Relaxed structures from a DFT study of an adlayer of Cp on Si-terminated TiSi(210) (axes b < c < a)

They can include metastable forms and reference structures, such as a clean host or a free molecule. Learned potentials proposed many of the starting structures, and made any amorphous part.

A slab (C30H30Si64Ti64), relaxed in rev-vdW-DF2 with the first 72 atoms held:
188
Lattice="13.9654 0 0 -0.3216 13.9617 0 0 0 27.5" pbc="T T F"
Si 6.966 1.031 6
Si 13.211 1.752 6
Si 3.394 4.522 6
Si 9.639 5.242 6
Si -0.178 8.012 6
Si 6.067 8.733 6
Si 10.216 11.503 6
Si 2.496 12.223 6
Ti 4.547 0.161 6.142
Ti 8.825 2.804 6.142
Ti 0.975 3.652 6.142
Ti 5.253 6.295 6.142
Ti 11.369 7.142 6.142
Ti 1.682 9.785 6.142
Ti 7.797 10.633 6.142
Ti 12.075 13.275 6.142
Ti 1.365 0.478 6.636
Ti 5.644 3.121 6.636
Ti 11.759 3.969 6.636
Ti 2.072 6.612 6.636
Ti 8.187 7.459 6.636
Ti 12.466 10.102 6.636
Ti 4.616 10.95 6.636
Ti 8.894 13.593 6.636
Si 10.945 1.531 6.778
Si 3.225 2.251 6.778
Si 7.373 5.021 6.778
Si 13.618 5.742 6.778
Si 3.802 8.511 6.778
Si 10.047 9.232 6.778
Si 0.23 12.002 6.778
Si 6.475 12.723 6.778
Si 1.505 2.589 8.426
Si 7.75 3.309 8.426
Si 11.899 6.079 8.426
Si 4.179 6.8 8.426
Si 8.327 9.57 8.426
Si 0.607 10.29 8.426
Si 4.755 13.06 8.426
Si 11.001 13.781 8.426
Ti 6.936 0.871 8.568
Ti 13.052 1.719 8.568
Ti 3.365 4.362 8.568
Ti 9.48 5.209 8.568
Ti 13.758 7.852 8.568
Ti 5.908 8.7 8.568
Ti 10.186 11.343 8.568
Ti 2.336 12.19 8.568
Ti 3.755 1.188 9.062
Ti 9.87 2.036 9.062
Ti 0.183 4.679 9.062
Ti 6.298 5.526 9.062
Ti 10.577 8.169 9.062
Ti 2.727 9.017 9.062
Ti 7.005 11.66 9.062
Ti 13.12 12.507 9.062
Si 1.336 0.318 9.204
Si 5.484 3.088 9.204
Si 11.73 3.809 9.204
Si 1.913 6.579 9.204
Si 8.158 7.299 9.204
Si 12.306 10.069 9.204
Si 4.586 10.79 9.204
Si 8.735 13.559 9.204
Si 13.582 0.656 10.852
Si 5.862 1.377 10.852
Si 10.01 4.146 10.852
Si 2.29 4.867 10.852
Si 6.438 7.637 10.852
Si 12.683 8.357 10.852
Si 2.866 11.127 10.852
Si 9.112 11.848 10.852
Ti 1.452 2.442 11.019
Ti 7.613 3.246 11.047
Ti 11.838 5.943 11.045
Ti 4.019 6.76 11.001
Ti 8.287 9.407 11.001
Ti 0.466 10.223 11.041
Ti 4.699 12.917 11.042
Ti 10.871 13.708 11.043
Ti 4.417 3.631 11.447
Ti 11.266 10.634 11.427
Ti 1.598 13.26 11.414
Ti 7.993 0.109 11.479
Ti 12.307 2.767 11.45
Ti 8.705 6.253 11.471
Ti 0.851 7.109 11.468
Ti 5.14 9.732 11.461
Si 6.253 5.395 11.598
Si 6.868 11.6 11.6
Si 3.6 1.204 11.742
Si 0.035 4.654 11.698
Si 9.886 1.864 11.75
Si 10.419 8.188 11.762
Si 2.737 8.859 11.759
Si 13.142 12.35 11.786
Ti 5.766 1.337 13.341
Ti 12.586 8.324 13.349
Ti 2.85 11.033 13.343
Ti 8.948 11.822 13.334
Ti 13.526 0.543 13.365
Ti 9.988 4.028 13.351
Ti 2.165 4.841 13.36
Si 4.601 5.67 13.423
Ti 6.418 7.482 13.357
Si 7.184 9.955 13.435
Si 8.209 2.161 13.532
Si 0.382 2.982 13.5
Si 10.743 6.508 13.514
Si 1.077 9.17 13.517
Si 3.587 13.489 13.519
Si 11.407 12.644 13.57
Ti 6.816 4.236 13.708
Ti 5.702 12.143 13.713
Si 11.034 10.306 13.95
Si 1.25 13.034 13.917
Si 12.052 2.667 14.026
Si 4.416 3.389 14.038
Ti 12.856 5.169 14.071
Si 8.473 6.069 14.064
Si 0.776 6.889 14.058
Si 4.9 9.712 14.073
Si 7.514 13.83 14.085
Ti 2.481 1.676 14.375
Ti 10.34 0.744 14.468
Ti 3.313 7.663 14.492
Ti 9.15 8.599 14.497
Ti 13.555 11.106 14.48
H 12.45 6.522 15.824
H 6.631 8.084 16.055
H 2.973 5.143 16.199
H 5.46 6.196 16.239
H 0.772 8.85 16.187
H 0.209 1.099 16.337
C 12.415 5.521 16.296
C 3.224 6.189 16.337
C 7.653 8.36 16.268
C 0.263 9.783 16.349
H 7.618 10.604 16.251
C 2.371 0.443 16.403
C 1.268 1.347 16.362
C 1.786 2.665 16.439
H 10.196 5.166 16.415
C 4.532 6.749 16.367
H 12.122 9.105 16.377
C 8.175 9.678 16.37
C 12.831 9.921 16.429
H 2.012 13.324 16.45
C 11.371 0.201 16.515
C 9.109 0.578 16.526
H 4.573 0.807 16.533
C 3.562 1.204 16.489
C 9.764 1.836 16.546
C 3.198 2.571 16.532
H 1.179 3.564 16.472
C 0.856 11.058 16.502
H 1.922 11.273 16.503
H 9.579 12.453 16.49
C 9.78 13.521 16.494
H 12.018 13.686 16.513
H 8.037 0.425 16.615
C 11.16 1.599 16.558
H 9.283 2.81 16.574
C 2.299 7.231 16.617
C 8.7 7.446 16.553
C 12.544 11.293 16.641
H 11.925 2.363 16.666
H 3.892 3.392 16.683
H 8.592 6.374 16.674
C 4.398 8.132 16.65
C 9.551 9.563 16.686
C -0.195 11.997 16.688
H 1.235 7.102 16.779
C 9.88 8.188 16.787
C 3.03 8.43 16.792
H 5.186 8.858 16.808
H 11.568 11.729 16.798
C 11.179 5.02 16.858
H 10.223 10.388 16.878
H -0.074 13.05 16.906
H 0.54 5.385 17.149
H 10.837 7.748 17.056
H 2.637 9.403 17.054
C 13.458 5.113 17.211
C 11.472 4.318 18.016
C 12.884 4.36 18.227
H 10.758 3.789 18.645
H 13.419 3.893 19.054

A slab (C35H35Si64Ti64), relaxed in rev-vdW-DF2 with the first 72 atoms held:
198
Lattice="13.9654 0 0 -0.3216 13.9617 0 0 0 27.5" pbc="T T F"
Si 6.966 1.031 6
Si 13.211 1.752 6
Si 3.394 4.522 6
Si 9.639 5.242 6
Si -0.178 8.012 6
Si 6.067 8.733 6
Si 10.216 11.503 6
Si 2.496 12.223 6
Ti 4.547 0.161 6.142
Ti 8.825 2.804 6.142
Ti 0.975 3.652 6.142
Ti 5.253 6.295 6.142
Ti 11.369 7.142 6.142
Ti 1.682 9.785 6.142
Ti 7.797 10.633 6.142
Ti 12.075 13.275 6.142
Ti 1.365 0.478 6.636
Ti 5.644 3.121 6.636
Ti 11.759 3.969 6.636
Ti 2.072 6.612 6.636
Ti 8.187 7.459 6.636
Ti 12.466 10.102 6.636
Ti 4.616 10.95 6.636
Ti 8.894 13.593 6.636
Si 10.945 1.531 6.778
Si 3.225 2.251 6.778
Si 7.373 5.021 6.778
Si 13.618 5.742 6.778
Si 3.802 8.511 6.778
Si 10.047 9.232 6.778
Si 0.23 12.002 6.778
Si 6.475 12.723 6.778
Si 1.505 2.589 8.426
Si 7.75 3.309 8.426
Si 11.899 6.079 8.426
Si 4.179 6.8 8.426
Si 8.327 9.57 8.426
Si 0.607 10.29 8.426
Si 4.755 13.06 8.426
Si 11.001 13.781 8.426
Ti 6.936 0.871 8.568
Ti 13.052 1.719 8.568
Ti 3.365 4.362 8.568
Ti 9.48 5.209 8.568
Ti 13.758 7.852 8.568
Ti 5.908 8.7 8.568
Ti 10.186 11.343 8.568
Ti 2.336 12.19 8.568
Ti 3.755 1.188 9.062
Ti 9.87 2.036 9.062
Ti 0.183 4.679 9.062
Ti 6.298 5.526 9.062
Ti 10.577 8.169 9.062
Ti 2.727 9.017 9.062
Ti 7.005 11.66 9.062
Ti 13.12 12.507 9.062
Si 1.336 0.318 9.204
Si 5.484 3.088 9.204
Si 11.73 3.809 9.204
Si 1.913 6.579 9.204
Si 8.158 7.299 9.204
Si 12.306 10.069 9.204
Si 4.586 10.79 9.204
Si 8.735 13.559 9.204
Si 13.582 0.656 10.852
Si 5.862 1.377 10.852
Si 10.01 4.146 10.852
Si 2.29 4.867 10.852
Si 6.438 7.637 10.852
Si 12.683 8.357 10.852
Si 2.866 11.127 10.852
Si 9.112 11.848 10.852
Ti 1.451 2.444 11.013
Ti 7.613 3.243 11.037
Ti 11.83 5.946 11.04
Ti 4.02 6.753 11.004
Ti 8.254 9.44 11.04
Ti 0.476 10.218 11.04
Ti 4.686 12.922 11.039
Ti 10.871 13.702 11.038
Ti 8.027 0.158 11.407
Ti 12.307 2.77 11.432
Ti 5.176 9.766 11.423
Ti 11.267 10.633 11.425
Ti 1.594 13.25 11.429
Ti 4.417 3.619 11.451
Ti 8.701 6.248 11.464
Ti 0.858 7.117 11.461
Si 6.25 5.383 11.593
Si 9.898 1.87 11.736
Si 0.028 4.667 11.679
Si 3.589 1.206 11.754
Si 10.402 8.191 11.753
Si 2.76 8.858 11.771
Si 6.838 11.685 11.781
Si 13.145 12.344 11.769
Ti 5.75 1.335 13.338
Ti 9.964 4.017 13.343
Ti 6.415 7.456 13.333
Ti 12.568 8.316 13.342
Ti 13.53 0.539 13.363
Si 0.345 2.986 13.435
Ti 2.146 4.835 13.373
Si 4.599 5.639 13.418
Ti 2.83 11.016 13.359
Ti 8.993 11.775 13.352
Si 8.19 2.121 13.499
Si 10.729 6.49 13.487
Si 1.065 9.151 13.518
Si 7.165 9.943 13.533
Si 11.43 12.629 13.54
Si 3.588 13.492 13.499
Ti 6.799 4.199 13.699
Si 4.838 9.488 13.943
Si 11.046 10.296 13.945
Si 7.438 13.722 13.896
Si 12.026 2.652 13.998
Ti 12.824 5.142 14.038
Si 8.449 6.046 14.05
Si 0.716 6.88 14.044
Si 1.283 13.089 13.971
Si 4.383 3.349 14.06
Ti 10.318 0.721 14.364
Ti 2.361 1.7 14.458
Ti 3.231 7.539 14.547
Ti 9.2 8.539 14.512
Ti 13.597 11.135 14.456
Ti 5.549 12.025 14.472
H 12.414 6.38 15.769
H 2.483 5.033 15.99
H 10.171 4.931 16.125
H 6.735 8.169 16.123
H 3.27 13.197 16.098
H 13.812 1.304 16.182
H 0.805 3.785 16.229
H 5.116 5.699 16.199
C 2.891 6.003 16.245
H 1.005 9.039 16.204
C 0.895 1.568 16.302
C 1.411 2.89 16.325
C 12.371 5.399 16.293
C 7.784 8.33 16.341
H 12.328 8.985 16.274
H 3.548 10.543 16.261
H 9.492 12.417 16.342
C 4.188 12.678 16.304
C 11.289 0.143 16.438
H 7.966 0.458 16.406
C 9.041 0.568 16.37
C 9.718 1.808 16.442
C 4.265 6.352 16.37
C 0.38 9.899 16.357
C 12.938 9.879 16.359
H 8.033 10.564 16.356
C 4.332 11.28 16.376
C 9.69 13.487 16.36
H 5.981 0.379 16.521
C 11.106 1.544 16.501
H 9.251 2.787 16.472
C 8.742 7.303 16.546
C 8.457 9.578 16.459
C 5.453 13.274 16.508
H 11.919 13.602 16.461
C 1.968 0.681 16.583
C 2.798 2.808 16.607
H 8.532 6.242 16.635
C 2.114 7.132 16.615
C 5.692 10.998 16.642
C 0.82 11.225 16.558
C 12.494 11.217 16.558
H 11.875 2.295 16.656
C 11.086 4.866 16.712
H 1.036 7.151 16.73
C 9.815 9.306 16.727
H 1.848 11.549 16.659
H 11.475 11.566 16.651
C 13.634 12.042 16.681
C 6.389 12.227 16.72
C 3.143 1.452 16.754
H 3.492 3.625 16.761
C 4.322 7.701 16.786
C 10.002 7.909 16.766
H 6.111 10.021 16.826
H 1.563 13.581 16.756
C 3.004 8.183 16.935
H 13.63 13.1 16.908
H 4.128 1.091 17.018
H 10.921 7.372 16.986
H 5.211 8.257 17.045
H 10.562 10.048 16.952
H 7.433 12.354 16.982
H 2.727 9.153 17.33
C 13.264 5.177 17.413
H 0.331 5.501 17.491
C 11.226 4.302 17.967
C 12.579 4.484 18.396
H 10.452 3.783 18.531
H 12.996 4.144 19.343

A slab (C35H35Si64Ti64), relaxed in rev-vdW-DF2 with the first 72 atoms held:
198
Lattice="13.9654 0 0 -0.3216 13.9617 0 0 0 27.5" pbc="T T F"
Si 6.966 1.031 6
Si 13.211 1.752 6
Si 3.394 4.522 6
Si 9.639 5.242 6
Si -0.178 8.012 6
Si 6.067 8.733 6
Si 10.216 11.503 6
Si 2.496 12.223 6
Ti 4.547 0.161 6.142
Ti 8.825 2.804 6.142
Ti 0.975 3.652 6.142
Ti 5.253 6.295 6.142
Ti 11.369 7.142 6.142
Ti 1.682 9.785 6.142
Ti 7.797 10.633 6.142
Ti 12.075 13.275 6.142
Ti 1.365 0.478 6.636
Ti 5.644 3.121 6.636
Ti 11.759 3.969 6.636
Ti 2.072 6.612 6.636
Ti 8.187 7.459 6.636
Ti 12.466 10.102 6.636
Ti 4.616 10.95 6.636
Ti 8.894 13.593 6.636
Si 10.945 1.531 6.778
Si 3.225 2.251 6.778
Si 7.373 5.021 6.778
Si 13.618 5.742 6.778
Si 3.802 8.511 6.778
Si 10.047 9.232 6.778
Si 0.23 12.002 6.778
Si 6.475 12.723 6.778
Si 1.505 2.589 8.426
Si 7.75 3.309 8.426
Si 11.899 6.079 8.426
Si 4.179 6.8 8.426
Si 8.327 9.57 8.426
Si 0.607 10.29 8.426
Si 4.755 13.06 8.426
Si 11.001 13.781 8.426
Ti 6.936 0.871 8.568
Ti 13.052 1.719 8.568
Ti 3.365 4.362 8.568
Ti 9.48 5.209 8.568
Ti 13.758 7.852 8.568
Ti 5.908 8.7 8.568
Ti 10.186 11.343 8.568
Ti 2.336 12.19 8.568
Ti 3.755 1.188 9.062
Ti 9.87 2.036 9.062
Ti 0.183 4.679 9.062
Ti 6.298 5.526 9.062
Ti 10.577 8.169 9.062
Ti 2.727 9.017 9.062
Ti 7.005 11.66 9.062
Ti 13.12 12.507 9.062
Si 1.336 0.318 9.204
Si 5.484 3.088 9.204
Si 11.73 3.809 9.204
Si 1.913 6.579 9.204
Si 8.158 7.299 9.204
Si 12.306 10.069 9.204
Si 4.586 10.79 9.204
Si 8.735 13.559 9.204
Si 13.582 0.656 10.852
Si 5.862 1.377 10.852
Si 10.01 4.146 10.852
Si 2.29 4.867 10.852
Si 6.438 7.637 10.852
Si 12.683 8.357 10.852
Si 2.866 11.127 10.852
Si 9.112 11.848 10.852
Ti 1.429 2.454 11.033
Ti 7.621 3.227 11.041
Ti 11.822 5.954 11.035
Ti 4.05 6.727 11.042
Ti 8.251 9.438 11.041
Ti 0.45 10.241 11.005
Ti 4.683 12.933 11.034
Ti 10.872 13.706 11.05
Ti 8.017 0.162 11.417
Ti 12.306 2.776 11.424
Ti 4.463 3.655 11.396
Ti 8.754 6.282 11.428
Ti 0.848 7.109 11.445
Ti 11.279 10.641 11.419
Ti 1.607 13.262 11.408
Ti 5.13 9.736 11.48
Si 2.688 8.866 11.587
Si 0.004 4.702 11.742
Si 3.581 1.229 11.771
Si 9.894 1.869 11.771
Si 6.341 5.355 11.751
Si 10.414 8.215 11.773
Si 6.827 11.686 11.764
Si 13.162 12.352 11.778
Ti 5.735 1.288 13.347
Ti 9.956 4.027 13.35
Ti 2.166 4.816 13.328
Ti 6.373 7.496 13.348
Ti 2.862 10.941 13.328
Ti 8.989 11.791 13.348
Ti 13.53 0.533 13.368
Ti 12.576 8.301 13.388
Si 1.052 9.121 13.395
Si 8.169 2.158 13.539
Si 0.32 3.016 13.464
Si 4.607 5.591 13.504
Si 10.719 6.49 13.502
Si 7.164 9.975 13.5
Si 11.449 12.601 13.54
Si 3.569 13.433 13.475
Ti 3.254 7.695 13.7
Si 4.135 3.207 13.862
Si 11.036 10.276 13.935
Si 1.261 12.957 13.918
Si 7.466 13.767 13.919
Si 11.983 2.616 13.965
Si 8.414 6.047 13.964
Si 0.831 6.837 14.047
Si 4.899 9.557 14.101
Ti 10.328 0.647 14.44
Ti 6.67 4.146 14.424
Ti 2.234 1.52 14.456
Ti 12.79 5.162 14.47
Ti 9.135 8.586 14.517
Ti 13.607 11.019 14.47
Ti 5.585 12.089 14.544
H 12.912 8.495 15.898
H 4.483 0.217 16.039
H 13.881 2.735 15.964
H 6.921 9.929 16.042
H 3.076 11.684 15.982
H 0.118 0.076 16.113
H 11.429 7.294 16.091
C 13.292 9.479 16.147
C 0.807 2.196 16.22
H 10.321 4.846 16.181
H 1.552 9.184 16.151
C 0.912 0.795 16.285
H 6.091 1.809 16.28
H 4.209 3.758 16.315
C 11.371 5.086 16.337
C 11.955 6.382 16.31
H 6.961 7.326 16.272
C 7.796 9.364 16.298
C 0.695 9.833 16.31
C 4.082 11.951 16.282
H 11.266 12.523 16.313
H 8.575 12.597 16.261
C 4.644 13.259 16.319
C 6.272 2.877 16.358
C 5.278 3.894 16.355
C 7.825 7.964 16.395
C 9.248 13.439 16.362
C 10.658 13.405 16.411
C 9.168 0.829 16.492
H 8.156 1.194 16.513
C 2.071 2.758 16.499
C 7.525 3.521 16.537
H 2.305 3.819 16.517
C 5.909 5.146 16.52
C 12.507 10.609 16.515
C 2.245 0.479 16.636
C 11.453 0.765 16.576
C 10.327 1.625 16.621
H 8.498 3.07 16.618
C 7.294 4.907 16.645
H 5.392 6.101 16.565
C 13.329 6.259 16.616
C 9.087 9.871 16.563
H 11.432 10.641 16.595
H 9.376 10.914 16.606
H 12.485 1.062 16.702
C 12.403 4.171 16.659
H 0.084 7.06 16.732
C 9.153 7.588 16.725
C 5.082 11.043 16.711
C 0.74 11.172 16.748
C 2.964 1.692 16.766
H 10.348 2.695 16.781
C 13.607 4.898 16.82
C 9.926 8.765 16.832
C 5.971 13.148 16.772
H 2.314 13.459 16.844
H 12.277 3.119 16.864
H 8.056 5.632 16.861
H 9.533 6.601 16.942
H 4.949 9.974 16.857
C 13.386 11.655 16.868
H 6.965 0.002 16.982
H 1.627 11.713 17.041
C 6.245 11.793 17.018
H 3.988 1.79 17.103
H 0.598 4.5 17.123
H 10.955 8.806 17.164
H 13.101 12.622 17.265
H 7.165 11.408 17.442

A slab (C35H35Si64Ti64), relaxed in rev-vdW-DF2 with the first 72 atoms held:
198
Lattice="13.9654 0 0 -0.3216 13.9617 0 0 0 27.5" pbc="T T F"
Si 6.966 1.031 6
Si 13.211 1.752 6
Si 3.394 4.522 6
Si 9.639 5.242 6
Si -0.178 8.012 6
Si 6.067 8.733 6
Si 10.216 11.503 6
Si 2.496 12.223 6
Ti 4.547 0.161 6.142
Ti 8.825 2.804 6.142
Ti 0.975 3.652 6.142
Ti 5.253 6.295 6.142
Ti 11.369 7.142 6.142
Ti 1.682 9.785 6.142
Ti 7.797 10.633 6.142
Ti 12.075 13.275 6.142
Ti 1.365 0.478 6.636
Ti 5.644 3.121 6.636
Ti 11.759 3.969 6.636
Ti 2.072 6.612 6.636
Ti 8.187 7.459 6.636
Ti 12.466 10.102 6.636
Ti 4.616 10.95 6.636
Ti 8.894 13.593 6.636
Si 10.945 1.531 6.778
Si 3.225 2.251 6.778
Si 7.373 5.021 6.778
Si 13.618 5.742 6.778
Si 3.802 8.511 6.778
Si 10.047 9.232 6.778
Si 0.23 12.002 6.778
Si 6.475 12.723 6.778
Si 1.505 2.589 8.426
Si 7.75 3.309 8.426
Si 11.899 6.079 8.426
Si 4.179 6.8 8.426
Si 8.327 9.57 8.426
Si 0.607 10.29 8.426
Si 4.755 13.06 8.426
Si 11.001 13.781 8.426
Ti 6.936 0.871 8.568
Ti 13.052 1.719 8.568
Ti 3.365 4.362 8.568
Ti 9.48 5.209 8.568
Ti 13.758 7.852 8.568
Ti 5.908 8.7 8.568
Ti 10.186 11.343 8.568
Ti 2.336 12.19 8.568
Ti 3.755 1.188 9.062
Ti 9.87 2.036 9.062
Ti 0.183 4.679 9.062
Ti 6.298 5.526 9.062
Ti 10.577 8.169 9.062
Ti 2.727 9.017 9.062
Ti 7.005 11.66 9.062
Ti 13.12 12.507 9.062
Si 1.336 0.318 9.204
Si 5.484 3.088 9.204
Si 11.73 3.809 9.204
Si 1.913 6.579 9.204
Si 8.158 7.299 9.204
Si 12.306 10.069 9.204
Si 4.586 10.79 9.204
Si 8.735 13.559 9.204
Si 13.582 0.656 10.852
Si 5.862 1.377 10.852
Si 10.01 4.146 10.852
Si 2.29 4.867 10.852
Si 6.438 7.637 10.852
Si 12.683 8.357 10.852
Si 2.866 11.127 10.852
Si 9.112 11.848 10.852
Ti 7.622 3.238 11.042
Ti 11.854 5.918 11
Ti 4.043 6.72 11.039
Ti 8.255 9.439 11.039
Ti 0.473 10.225 11.036
Ti 4.676 12.93 11.039
Ti 10.852 13.72 11.021
Ti 1.433 2.46 11.051
Ti 8.02 0.167 11.44
Ti 12.325 2.791 11.426
Ti 4.439 3.645 11.433
Ti 8.706 6.243 11.438
Ti 0.887 7.148 11.388
Ti 5.181 9.779 11.401
Ti 11.231 10.577 11.481
Ti 1.566 13.23 11.477
Si 10.423 8.125 11.579
Si 6.838 11.692 11.74
Si 13.092 12.342 11.673
Si 3.583 1.208 11.779
Si 9.913 1.885 11.777
Si 0.027 4.715 11.786
Si 6.309 5.358 11.764
Si 2.769 8.851 11.755
Ti 13.546 0.499 13.349
Ti 6.387 7.526 13.333
Ti 12.496 8.333 13.311
Ti 2.786 11.01 13.347
Ti 5.758 1.333 13.356
Ti 9.963 4.041 13.392
Ti 2.17 4.799 13.362
Si 10.708 6.496 13.371
Si 1.009 9.092 13.439
Ti 8.979 11.777 13.36
Si 11.415 12.614 13.447
Si 8.207 2.159 13.533
Si 4.604 5.659 13.532
Si 7.125 9.978 13.509
Si 3.614 13.473 13.537
Si 0.327 2.993 13.561
Ti 9.26 8.673 13.696
Si 0.541 6.74 13.857
Si 4.771 9.48 13.882
Si 11.983 2.556 13.955
Si 4.257 3.314 13.965
Si 8.436 6.233 14.03
Ti 13.615 11.181 14.009
Si 7.545 13.823 13.997
Si 11.108 10.341 14.117
Si 1.336 13.08 14.081
Ti 6.811 4.205 14.436
Ti 3.055 7.612 14.44
Ti 5.662 12.058 14.373
Ti 10.409 0.576 14.538
Ti 12.6 5.125 14.484
Ti 2.346 1.627 14.571
H 0.275 10.014 15.633
H 10.094 4.385 15.948
H 10.654 7.034 16.054
C 11.057 4.831 16.173
H 1.458 5.705 16.217
C 11.348 6.221 16.249
H 3.272 11.642 16.209
H 11.783 12.447 16.218
H 6.412 1.793 16.256
H 0.155 2.829 16.306
H 8.863 2.865 16.282
H 4.103 5.493 16.349
C 2.149 6.526 16.341
C 13.591 10.668 16.263
C 5.331 10.756 16.343
C 4.349 11.783 16.293
H 4.918 0.047 16.432
C 6.644 2.852 16.353
C 7.944 3.418 16.387
C 3.551 6.412 16.423
H 5.155 9.694 16.356
H 9.124 12.244 16.375
C 5.032 13.021 16.425
C 9.684 13.172 16.442
C 11.094 13.274 16.36
H 0.411 0.12 16.514
C 1.193 0.871 16.539
C 1.067 2.276 16.468
C 5.718 3.914 16.53
C 1.812 7.899 16.473
H 0.822 8.335 16.512
C 6.604 11.348 16.495
C 11.769 0.664 16.555
H 12.773 1.061 16.594
C 2.352 2.849 16.621
H 4.651 3.801 16.649
C 12.225 4.129 16.583
C 7.817 4.813 16.587
C 4.093 7.703 16.6
C 3.011 8.627 16.627
H 11.803 9.318 16.606
H 7.544 10.809 16.575
C 6.411 12.743 16.563
C 9.495 0.512 16.72
C 2.559 0.571 16.738
H 2.57 3.911 16.661
C 6.446 5.122 16.657
H 8.619 5.53 16.722
C 12.69 6.37 16.652
H 5.148 7.923 16.733
C 10.583 1.403 16.787
C 3.28 1.784 16.785
H 12.311 3.068 16.75
H 6.046 6.114 16.822
H 13.181 7.319 16.835
H 3.058 9.692 16.812
H 7.172 13.472 16.759
H 8.48 0.817 16.938
C 13.231 5.077 16.862
H 2.643 13.543 16.899
H 4.336 1.879 16.999
C 12.464 10.094 16.983
H 1.178 12.116 16.995
H 10.52 2.443 17.076
C 0.243 11.598 17.181
H 0.24 4.841 17.275
C 12.351 10.742 18.201
C 13.432 11.676 18.324
H 11.562 10.587 18.936
H 13.608 12.333 19.175
